Relaxed point defects in SrTiO3 (Pm-3m)

Each is one defect in a periodic cell, named by the atoms that it adds and removes. Nearby atoms may have rearranged, and its site needn't be the most stable one. Unless it was free, the lattice is the bulk crystal's, which may come from another functional.

One interstitial Ni atom (NiO36Sr12Ti12, charge +4, atomic moments summing to 1.8 μB), loosely relaxed in r2SCAN:
61
Lattice="3.907 7.814 3.907 3.907 3.907 -7.814 -3.907 7.814 -3.907" pbc="T T T"
Ti 1.952 9.679 -9.667
Ti 1.964 13.748 -9.68
Sr 0.006 7.79 -7.798
Sr 3.875 7.786 -7.796
O 1.887 9.826 -7.825
Sr -0.029 11.736 -7.822
O 1.949 13.614 -7.833
Sr 3.88 15.635 -7.791
Ti -1.969 9.846 -5.954
O 3.904 5.812 -5.892
Ti 1.944 5.857 -5.854
O 1.985 7.815 -5.879
O 3.89 9.741 -5.945
O 5.776 11.715 -5.888
O 0 13.625 -5.863
Ti 1.944 13.669 -5.857
O 3.872 13.711 -5.854
Ti 5.81 13.671 -5.89
O 1.906 15.613 -5.894
O 3.882 17.597 -5.913
O -0.038 5.897 -5.825
O -0.016 9.74 -5.803
Ti 1.971 9.807 -5.845
O 1.962 11.725 -5.825
O -1.978 7.808 -5.699
Sr 0.01 3.924 -3.915
O 1.984 5.831 -3.898
O -1.96 6.018 -3.898
Ni -1.973 7.807 -3.905
Sr 0.523 7.825 -3.886
Sr 3.952 7.821 -3.894
O -1.987 9.596 -3.912
O 5.749 9.739 -3.92
O 2.031 9.785 -3.893
Sr 0.005 11.703 -3.923
Sr 3.834 11.703 -3.914
Sr 7.262 11.7 -3.92
O 1.922 13.725 -3.884
O 5.793 13.689 -3.913
O 1.981 17.512 -3.892
O -1.972 7.808 -2.111
O -0.019 5.877 -1.951
O -0.013 9.733 -2.005
Ti 5.827 9.718 -1.959
Ti 1.924 13.59 -2.036
O 1.929 3.878 -1.904
Ti 1.986 5.856 -1.915
O 2.006 7.806 -1.921
Ti 1.982 9.768 -1.9
O 3.888 9.782 -1.867
O 1.927 11.738 -1.889
O 5.788 11.71 -1.934
O -0.025 13.693 -1.9
O 1.979 5.846 -0.006
Sr 0.015 7.809 0.011
Sr 3.87 7.812 -0.001
O 1.893 9.77 0.009
O 1.942 3.877 1.892
Ti 1.908 5.85 1.909
O 1.938 11.738 1.907
O 3.886 9.739 1.957

One interstitial Ni atom (NiO36Sr12Ti12), loosely relaxed in r2SCAN:
61
Lattice="3.907 7.814 3.907 3.907 3.907 -7.814 -3.907 7.814 -3.907" pbc="T T T"
Ti 1.944 9.719 -9.774
O -0.01 9.814 -9.776
O 1.902 7.793 -9.496
O 1.915 13.556 -7.851
Sr -0.01 7.816 -7.772
Sr 3.889 7.831 -7.802
O 1.941 9.955 -7.813
Sr -0.003 11.744 -7.846
Sr 3.827 15.605 -7.832
O 3.904 5.821 -5.966
O 1.997 7.832 -5.985
O 1.987 15.641 -6.016
Ti 1.922 5.887 -5.856
Ti 1.968 9.819 -5.909
O 3.918 9.832 -5.947
Ti 5.837 9.761 -5.877
O 3.891 13.647 -5.941
Ti 1.94 13.69 -5.856
Ti 5.817 13.736 -5.884
O 0.002 5.922 -5.774
O 0.03 9.741 -5.819
Ti -1.959 9.793 -5.808
O 1.926 3.914 -5.73
O 5.805 7.834 -5.701
O -2 7.853 -5.7
O 1.925 11.746 -5.732
Sr 0.065 3.888 -3.904
O 2.046 6.008 -3.915
Ni -1.96 7.154 -3.902
Sr 3.956 7.833 -3.891
Sr 0.406 7.927 -3.893
O 2.096 9.672 -3.923
O 5.781 9.896 -3.916
O -1.923 10.106 -3.92
Sr 0.019 11.745 -3.914
Sr 3.856 11.718 -3.944
Sr 7.396 11.805 -3.924
O 5.712 13.555 -3.897
O 1.997 13.852 -3.921
O 1.971 17.43 -3.887
O 2.021 3.923 -2.154
O 2.016 11.706 -2.211
O -1.869 7.846 -2.106
O 0.02 5.799 -1.973
Ti -1.972 9.775 -1.995
O 0.029 9.831 -1.985
O -0.007 13.633 -1.963
O -0.013 2.016 -1.908
Ti 1.959 5.854 -1.941
O 3.924 5.91 -1.926
O 3.923 9.733 -1.876
Ti 1.986 9.823 -1.942
Ti 5.858 9.755 -1.911
Ti 1.941 13.634 -1.948
O 1.931 7.83 -1.82
O 1.972 5.712 -0.018
Sr -0.008 7.837 -0.046
Sr 3.906 7.82 0.025
O 1.957 9.981 0.003
O 1.932 13.15 0.003
O 1.984 7.834 1.81

One interstitial Ni atom (NiO36Sr12Ti12, charge +3, atomic moments summing to 0.9 μB), loosely relaxed in r2SCAN:
61
Lattice="3.907 7.814 3.907 3.907 3.907 -7.814 -3.907 7.814 -3.907" pbc="T T T"
Ti 1.957 9.69 -9.707
O -0.032 9.766 -9.707
Ti 1.948 13.766 -9.711
Sr 0.001 7.813 -7.798
Sr 3.867 7.803 -7.799
O 2.003 9.85 -7.846
Sr -0.033 11.738 -7.836
O 1.858 13.631 -7.84
Sr 3.875 15.664 -7.808
O 3.903 5.836 -5.97
O 3.878 13.755 -5.952
Ti 1.938 5.87 -5.864
O 1.976 7.827 -5.896
O 3.897 9.732 -5.853
O 0.002 9.783 -5.928
Ti 1.948 9.817 -5.874
Ti -1.989 9.86 -5.928
O 5.751 11.729 -5.887
Ti 1.938 13.684 -5.864
Ti 5.808 13.681 -5.895
O 1.88 15.623 -5.888
O -0.028 5.899 -5.76
O 1.997 11.74 -5.841
O -0.001 13.609 -5.776
O -1.95 7.822 -5.683
Sr 0.009 3.935 -3.929
O 2.058 5.865 -3.903
Ni -1.971 7.821 -3.91
Sr 0.524 7.822 -3.898
Sr 3.953 7.848 -3.908
O -1.866 9.668 -3.916
O 5.835 9.732 -3.919
O 1.948 9.817 -3.903
Sr 0 11.701 -3.922
Sr 3.83 11.704 -3.914
Sr 7.258 11.727 -3.925
O 2.018 13.733 -3.888
O 5.725 13.685 -3.919
O -1.989 7.82 -2.137
O -0.006 5.915 -2.044
O 3.885 9.817 -1.969
O -1.938 11.709 -2.019
Ti 1.928 13.598 -2.017
O -0.027 13.737 -2.017
O -0.024 1.915 -1.871
O 1.91 3.897 -1.921
Ti 1.973 5.868 -1.928
O 2.033 7.821 -1.937
O -0.004 9.72 -1.898
Ti 5.833 9.737 -1.947
Ti 1.97 9.774 -1.909
O 1.907 11.747 -1.896
O 5.807 11.721 -1.926
O 1.876 5.865 -0.015
Sr 0.004 7.828 0.001
Sr 3.872 7.814 -0.009
O 5.78 9.698 0.025
O 2 9.778 0.007
O 1.834 13.788 0.002
Ti 1.905 5.868 1.901
O 1.967 11.745 1.913

One interstitial Ni atom (NiO78Sr26Ti26, charge +2), relaxed in r2SCAN:
131
Lattice="11.7209 3.907 0 0 11.7209 -3.907 3.907 0 11.7209" pbc="T T T"
O 1.966 7.832 -2.003
O 3.919 9.792 -2.009
Ti 9.772 9.763 -1.953
O 1.936 11.722 -2.049
O 5.832 7.813 -1.943
Ti 1.965 9.721 -1.901
Ti 5.892 9.74 -1.932
O 7.826 9.724 -1.892
O 5.922 11.719 -1.923
O 9.745 11.711 -1.949
O 7.812 13.683 -1.947
Ti 9.751 13.652 -1.918
O 11.705 13.667 -1.91
O 2.014 1.855 -0.001
O 5.888 1.984 0.002
Sr 3.929 3.901 0.005
Sr 7.74 3.905 0.007
Sr 11.202 3.916 -0.002
O 1.922 5.891 -0.013
O 5.897 5.862 0.008
O 9.665 5.873 0
Sr 3.924 7.799 0.016
Sr 7.816 7.805 0.013
Sr 11.691 7.809 0.004
O 2.005 9.81 -0.022
O 5.823 9.755 0.01
O 9.81 9.763 0.004
Sr 3.931 11.724 -0.008
Sr 7.816 11.712 0.004
Sr 11.701 11.71 0.012
O 9.718 13.657 0.012
O 1.961 3.891 1.891
Ti 1.95 5.892 1.941
O 3.904 5.859 1.917
O 11.706 5.863 1.902
O 1.951 7.821 1.928
Ti 5.857 9.772 1.94
O 7.809 9.77 1.928
Ti 9.763 9.773 1.946
O 5.856 11.72 1.946
O 11.725 13.681 1.892
O 3.923 1.94 1.991
Ti 1.952 2.011 2.002
Ti 5.884 1.98 1.983
O 5.864 3.917 1.977
O 9.72 3.909 1.981
Ti 5.855 5.874 1.969
O 7.797 5.884 2.018
Ti 9.742 5.891 1.986
O 5.848 7.824 1.982
O 9.755 7.818 1.957
Ti 1.95 9.784 1.969
O 3.906 9.769 1.996
O 11.724 9.755 1.984
O 9.773 11.719 1.967
Ti 9.768 13.676 1.954
O 1.915 1.914 3.884
O 5.901 1.967 3.925
Sr 3.921 3.923 3.915
Sr 7.823 3.917 3.912
Sr 11.694 3.909 3.898
O 1.999 5.848 3.885
O 5.814 5.874 3.93
O 9.798 5.873 3.912
Sr 3.893 7.799 3.9
Sr 7.822 7.807 3.908
Sr 11.713 7.823 3.908
O 5.899 9.808 3.931
O 9.737 9.755 3.904
Sr 3.883 11.719 3.917
Sr 7.841 11.72 3.917
Sr 11.712 11.713 3.904
O 9.817 13.692 3.896
O 13.634 13.662 3.89
Ti 5.863 1.938 5.846
O 3.908 1.954 5.819
O 9.763 3.91 5.848
O 7.81 5.874 5.831
O 13.687 7.805 5.832
Ti 5.863 9.71 5.813
Ti 9.793 9.74 5.829
O 11.737 9.744 5.798
O 3.891 9.783 5.823
Ti 13.68 9.755 5.846
O 9.815 11.719 5.834
O 13.671 11.712 5.838
Ti 13.651 13.65 5.832
Ti 9.783 13.699 5.826
O 1.958 0.002 5.868
O 7.81 1.949 5.923
O 5.863 3.901 5.887
Ti 5.863 5.83 5.874
O 3.909 5.864 5.898
Ti 9.772 5.858 5.87
O 11.726 5.859 5.888
Ti 13.678 5.857 5.874
O 5.852 7.831 5.924
O 9.78 7.811 5.858
O 7.828 9.764 5.913
O 11.723 13.667 5.855
O 5.878 11.72 5.958
O 5.809 1.912 7.837
Sr 3.889 3.923 7.799
Sr 7.832 3.919 7.803
Sr 11.72 3.918 7.811
O 5.891 5.831 7.828
O 9.724 5.866 7.811
O 13.713 5.874 7.805
Sr 3.884 7.821 7.811
Sr 7.843 7.82 7.811
Sr 11.719 7.825 7.803
O 9.869 9.755 7.815
O 13.638 9.767 7.807
O 5.8 9.866 7.816
Ni 5.86 11.721 7.815
Sr 8.333 11.714 7.817
Sr 11.794 11.724 7.808
O 13.646 13.645 7.813
Ti 5.847 2 9.716
O 7.831 1.961 9.725
O 13.613 3.911 9.738
O 3.912 5.876 9.736
O 11.709 5.905 9.707
Ti 13.642 5.89 9.747
O 3.896 1.93 9.825
O 5.848 3.89 9.818
O 9.789 3.918 9.764
O 7.808 5.845 9.8
Ti 5.86 5.861 9.768
Ti 9.762 5.867 9.768
O 13.704 7.815 9.759

One interstitial Ni atom (NiO78Sr26Ti26, charge +1, atomic moments summing to 1 μB), relaxed in r2SCAN:
131
Lattice="11.7209 3.907 0 0 11.7209 -3.907 3.907 0 11.7209" pbc="T T T"
O 3.921 9.817 -2.022
Ti 9.776 9.762 -1.952
O 7.813 13.699 -1.952
O 1.988 7.818 -1.941
O 5.811 7.813 -1.945
Ti 1.964 9.748 -1.934
Ti 5.892 9.74 -1.925
O 7.828 9.703 -1.877
O 1.924 11.721 -1.912
O 5.943 11.717 -1.934
O 9.728 11.714 -1.942
Ti 9.749 13.651 -1.92
O 11.705 13.656 -1.915
O 2.014 1.993 -0.002
O 5.887 1.98 -0.003
Sr 3.915 3.892 0.004
Sr 7.743 3.903 0.004
Sr 11.212 3.917 -0.007
O 1.9 5.846 -0.002
O 5.917 5.852 0.001
O 9.651 5.87 0
Sr 3.908 7.803 0.009
Sr 7.813 7.804 0.014
Sr 11.71 7.797 0.002
O 2.011 9.76 -0.006
O 5.809 9.765 0.006
O 9.831 9.761 0.003
Sr 3.919 11.722 -0.009
Sr 7.811 11.713 0.011
Sr 11.723 11.712 0.005
O 9.723 13.66 0.011
Ti 1.953 5.866 1.949
O 3.905 5.866 1.895
O 11.706 5.864 1.885
O 1.942 7.812 1.945
Ti 1.953 9.771 1.948
O 7.812 9.774 1.906
Ti 9.767 9.771 1.945
O 1.961 11.721 1.945
O 11.723 13.683 1.9
O 3.921 1.916 1.988
Ti 1.952 1.974 1.97
Ti 5.883 1.978 1.987
O 1.97 3.9 1.959
O 5.848 3.912 1.966
O 9.731 3.909 1.981
Ti 5.851 5.875 1.963
O 7.798 5.871 2.031
Ti 9.74 5.887 1.983
O 5.858 7.817 1.954
O 9.75 7.816 1.956
O 3.907 9.763 2.001
Ti 5.857 9.773 1.958
O 11.723 9.752 2.008
O 5.852 11.721 1.961
O 9.779 11.718 1.963
O 7.812 13.666 2.006
Ti 9.768 13.674 1.953
O 1.903 1.963 3.901
O 5.9 1.961 3.919
Sr 3.911 3.913 3.913
Sr 7.816 3.916 3.912
Sr 11.71 3.905 3.892
O 2.019 5.858 3.9
O 5.795 5.863 3.913
O 9.819 5.871 3.911
Sr 3.904 7.808 3.901
Sr 7.809 7.814 3.913
Sr 11.726 7.814 3.9
O 5.911 9.76 3.912
O 9.717 9.757 3.902
Sr 3.895 11.72 3.916
Sr 7.826 11.722 3.92
Sr 11.719 11.711 3.901
O 9.812 13.689 3.895
O 13.635 13.667 3.894
O 3.907 1.959 5.813
O 9.757 3.91 5.85
O 7.812 5.876 5.805
Ti 5.862 9.748 5.843
Ti 9.795 9.74 5.831
O 3.894 9.806 5.825
O 11.737 9.757 5.783
Ti 13.684 9.753 5.85
O 5.89 11.722 5.821
O 9.804 11.719 5.831
O 13.688 11.717 5.847
Ti 9.785 13.697 5.826
Ti 13.651 13.651 5.826
Ti 5.861 1.951 5.865
O 5.872 3.909 5.869
O 3.909 5.855 5.919
Ti 5.861 5.855 5.865
Ti 9.769 5.856 5.868
O 11.723 5.854 5.908
Ti 13.678 5.855 5.855
O 5.844 7.821 5.854
O 9.785 7.812 5.858
O 13.677 7.811 5.86
O 7.829 9.764 5.928
O 11.723 13.65 5.858
O 5.803 1.961 7.819
Sr 3.905 3.918 7.804
Sr 7.812 3.915 7.807
Sr 11.725 3.915 7.802
O 5.915 5.875 7.815
O 9.705 5.867 7.811
O 13.726 5.863 7.807
Sr 3.898 7.829 7.809
Sr 7.825 7.831 7.81
Sr 11.722 7.824 7.8
O 5.801 9.73 7.816
O 9.884 9.758 7.813
O 13.618 9.777 7.813
Ni 5.86 11.722 7.816
Sr 8.323 11.711 7.82
Sr 11.791 11.725 7.808
O 13.647 13.647 7.816
Ti 5.85 1.974 9.747
O 7.83 1.972 9.728
O 13.593 3.911 9.747
O 3.91 5.901 9.713
O 11.707 5.925 9.69
Ti 13.643 5.887 9.738
O 3.894 1.904 9.836
O 5.826 3.904 9.754
O 9.807 3.914 9.755
O 7.811 5.82 9.821
Ti 5.861 5.861 9.767
Ti 9.759 5.865 9.765
O 13.724 7.815 9.758
